Relaxed structures: Fm-3m SrO(100) on F-43m AlAs(100)

5 cells of SrO(100) on 4 of AlAs(100), with [031] along [01-1]; the film is strained by −1.6% and −1.6% in the plane and +1.1% along its normal. The learned potential PET-MAD placed the film on the substrate, for up to three pairs of terminations. DFT then relaxed up to 6 Å on each side of the interface, with the rest of the substrate held and the rest of the film rigid, and the same atoms of each slab alone.

The strained slab of Fm-3m SrO(100) alone (35 O and 35 Sr atoms), relaxed in r2SCAN+rVV10:
70
Lattice="0 8.0146 0 -8.0146 0 0 0 0 28.8" pbc="T T F"
Sr -3.545 1.231 6.64
Sr -0.339 2.834 6.64
Sr -5.148 4.437 6.64
Sr -1.942 6.04 6.64
Sr -6.751 7.643 6.64
O -1.141 0.429 6.702
O -5.949 2.032 6.702
O -2.744 3.635 6.702
O -7.552 5.237 6.702
O -4.346 6.84 6.702
Sr -1.141 0.43 9.209
O -3.545 1.232 9.182
Sr -5.949 2.033 9.209
O -0.339 2.834 9.182
Sr -2.744 3.636 9.209
O -5.148 4.437 9.182
Sr -7.552 5.239 9.209
O -1.942 6.04 9.182
Sr -4.346 6.842 9.209
O -6.751 7.643 9.182
O -1.14 0.431 11.799
Sr -3.544 1.233 11.799
O -5.949 2.034 11.799
Sr -0.338 2.836 11.799
O -2.743 3.637 11.799
Sr -5.147 4.438 11.799
O -7.551 5.24 11.799
Sr -1.941 6.041 11.799
O -4.346 6.843 11.799
Sr -6.75 7.644 11.799
Sr -1.14 0.431 14.4
O -3.544 1.233 14.4
Sr -5.949 2.034 14.4
O -0.338 2.836 14.4
Sr -2.743 3.637 14.4
O -5.147 4.438 14.4
Sr -7.551 5.24 14.4
O -1.941 6.041 14.4
Sr -4.346 6.843 14.4
O -6.75 7.644 14.4
O -1.14 0.431 17.002
Sr -3.544 1.233 17.002
O -5.949 2.034 17.002
Sr -0.338 2.836 17.002
O -2.743 3.637 17.002
Sr -5.147 4.438 17.002
O -7.551 5.24 17.002
Sr -1.941 6.041 17.002
O -4.346 6.843 17.002
Sr -6.75 7.644 17.002
Sr -1.14 0.431 19.602
O -3.546 1.232 19.598
Sr -5.949 2.034 19.602
O -0.34 2.835 19.598
Sr -2.743 3.637 19.602
O -5.149 4.438 19.598
Sr -7.552 5.24 19.602
O -1.943 6.041 19.598
Sr -4.346 6.843 19.602
O -6.752 7.644 19.598
O -1.141 0.426 22.101
O -5.95 2.029 22.101
O -2.744 3.632 22.101
O -7.553 5.235 22.101
O -4.347 6.838 22.101
Sr -3.545 1.23 22.179
Sr -0.339 2.833 22.179
Sr -5.148 4.436 22.179
Sr -1.942 6.039 22.179
Sr -6.751 7.642 22.179

The interface (28 Al, 28 As, 35 O and 35 Sr atoms), relaxed in r2SCAN+rVV10:
126
Lattice="0 8.0146 0 -8.0146 0 0 0 0 51.84" pbc="T T F"
As -2.001 3.984 6.518
As -6.008 7.992 6.518
Al -4.533 0.002 8.315
Al -3.483 4.006 8.311
Al -0.526 4.009 8.315
Al -7.49 8.014 8.311
As -8.011 2.005 9.627
As -4.007 2.004 9.63
As -4.003 6.012 9.627
As 0 6.012 9.63
Al -6.011 2.027 11.058
Al -2.003 1.98 11.056
Al -6.01 5.987 11.056
Al -2.004 6.035 11.058
As -6.011 0 12.467
As -2.004 0 12.467
As -6.011 4.007 12.467
As -2.004 4.007 12.467
Al -4.007 0 13.884
Al 0 0 13.884
Al -4.007 4.007 13.884
Al 0 4.007 13.884
As -4.007 2.004 15.301
As 0 2.004 15.301
As -4.007 6.011 15.301
As 0 6.011 15.301
Al -6.011 2.004 16.718
Al -2.004 2.004 16.718
Al -6.011 6.011 16.718
Al -2.004 6.011 16.718
As -6.011 0 18.135
As -2.004 0 18.135
As -6.011 4.007 18.135
As -2.004 4.007 18.135
Al -4.007 0 19.551
Al 0 0 19.551
Al -4.007 4.007 19.551
Al 0 4.007 19.551
As -7.967 1.994 20.972
As -4.033 1.999 20.952
As -8.001 6.01 20.962
As -4.046 6.008 20.998
Al -2.006 1.967 22.301
Al -1.99 6.001 22.353
Al -5.979 1.983 22.455
Al -6.059 6.002 22.462
As -1.957 3.957 23.693
As -1.984 8.012 23.746
As -6.049 3.986 23.921
As -6.04 8.003 23.94
Al -3.918 4.448 24.981
Al -3.939 7.425 25.024
Al -0.093 0.676 25.144
Al -0.096 3.268 25.124
As -3.265 5.894 26.658
As -0.757 1.975 27.123
O -0.862 1.948 29.083
Sr -6.389 1.107 29.197
Sr -3.351 2.803 29.191
Sr -0.02 4.44 29.215
Sr -1.731 7.467 29.176
Sr -4.909 5.956 29.286
O -4.06 0.386 29.389
O -5.693 3.546 29.385
O -2.446 5.119 29.449
O -7.298 6.776 29.365
Sr -4.074 0.339 31.839
O -6.511 1.141 31.794
Sr -0.874 1.937 31.827
O -3.251 2.734 31.796
Sr -5.68 3.534 31.842
O -0.069 4.318 31.792
O -4.887 5.949 31.849
Sr -7.295 6.754 31.841
O -1.669 7.576 31.793
Sr -2.477 5.142 31.857
O -4.082 0.322 34.425
Sr -6.487 1.123 34.425
O -0.877 1.925 34.425
Sr -3.281 2.726 34.425
O -5.685 3.528 34.425
Sr -0.075 4.329 34.425
O -2.48 5.131 34.425
Sr -4.884 5.932 34.425
O -7.288 6.734 34.425
Sr -1.678 7.535 34.425
Sr -4.082 0.322 37.027
O -6.487 1.123 37.027
Sr -0.877 1.925 37.027
O -3.281 2.726 37.027
Sr -5.685 3.528 37.027
O -0.075 4.329 37.027
Sr -2.48 5.131 37.027
O -4.884 5.932 37.027
Sr -7.288 6.734 37.027
O -1.678 7.535 37.027
O -4.082 0.322 39.628
Sr -6.487 1.123 39.628
O -0.877 1.925 39.628
Sr -3.281 2.726 39.628
O -5.685 3.528 39.628
Sr -0.075 4.329 39.628
O -2.48 5.131 39.628
Sr -4.884 5.932 39.628
O -7.288 6.734 39.628
Sr -1.678 7.535 39.628
Sr -4.083 0.322 42.229
O -6.489 1.123 42.225
Sr -0.877 1.925 42.229
O -3.283 2.726 42.225
Sr -5.686 3.527 42.229
O -0.077 4.329 42.225
Sr -2.48 5.13 42.229
O -4.886 5.932 42.225
Sr -7.289 6.733 42.229
O -1.68 7.535 42.225
O -4.084 0.317 44.728
O -0.878 1.92 44.728
O -5.687 3.522 44.728
O -2.481 5.125 44.728
O -7.29 6.728 44.728
Sr -6.488 1.121 44.806
Sr -3.282 2.724 44.806
Sr -0.076 4.327 44.806
Sr -4.885 5.929 44.806
Sr -1.679 7.532 44.806
